Relaxed structures from a DFT study of a free-standing (10-10) film of 6 cation layers cut from wurtzite (P63mc) ZnO; 2×1 cell, with 2 H2O taken up on each face per 34 Å² cell

They can include metastable forms, forms that only their symmetry keeps from distorting, and reference structures, such as a clean host or a free molecule. Many lattices were held, and may come from another functional. Learned potentials proposed many of the starting structures, and made any amorphous part.

A film (8 H, 28 O and 24 Zn atoms), relaxed in r2SCAN+rVV10:
60
Lattice="6.4613 0 0 0 5.2 0 0 0 33.7" pbc="T T F"
H 6.209 4.189 6.996
H 1.992 4.063 7.561
O 0.32 4.03 7.751
O 2.975 4.051 7.755
H 3.12 3.15 8.173
H 0.064 2.493 8.57
Zn 0.013 5.124 9.311
Zn 3.207 0.045 9.372
O 0.011 1.932 9.391
O 3.223 1.956 9.353
Zn 1.692 2.602 10.348
Zn 4.78 2.599 10.298
O 4.844 4.575 10.274
O 1.602 4.57 10.353
O 1.615 1.965 12.199
O 4.854 1.966 12.161
Zn 1.611 5.188 12.203
Zn 4.849 5.185 12.151
Zn 3.243 2.584 13.12
Zn 6.456 2.59 13.119
O 3.243 4.561 13.111
O 6.447 4.564 13.12
O 0.005 1.958 14.983
O 3.238 1.956 14.982
Zn 0.001 5.182 14.985
Zn 3.239 5.179 14.979
Zn 1.621 2.58 15.918
Zn 4.853 2.58 15.918
O 1.621 4.557 15.914
O 4.849 4.556 15.919
O 1.623 1.958 17.785
O 4.855 1.956 17.781
Zn 1.623 5.18 17.782
Zn 4.852 5.181 17.781
Zn 0.005 2.581 18.721
Zn 3.242 2.583 18.715
O 0.006 4.558 18.717
O 3.238 4.559 18.717
O 3.254 1.966 20.58
O 6.458 1.963 20.588
Zn 3.245 5.191 20.581
Zn 6.458 5.186 20.579
Zn 1.629 2.589 21.496
Zn 4.852 2.587 21.549
O 1.625 4.566 21.5
O 4.848 4.568 21.539
O 1.636 1.971 23.346
Zn 1.546 0.002 23.351
Zn 4.918 0 23.401
O 4.854 1.976 23.425
Zn 0.03 2.645 24.327
O 3.227 4.533 24.308
O 0.014 4.557 24.346
Zn 3.224 2.525 24.389
H 3.173 5.094 25.13
H 0.116 0.55 25.525
O 2.915 1.431 25.949
O 0.26 1.452 25.945
H 1.243 1.463 26.139
H 3.488 1.589 26.704
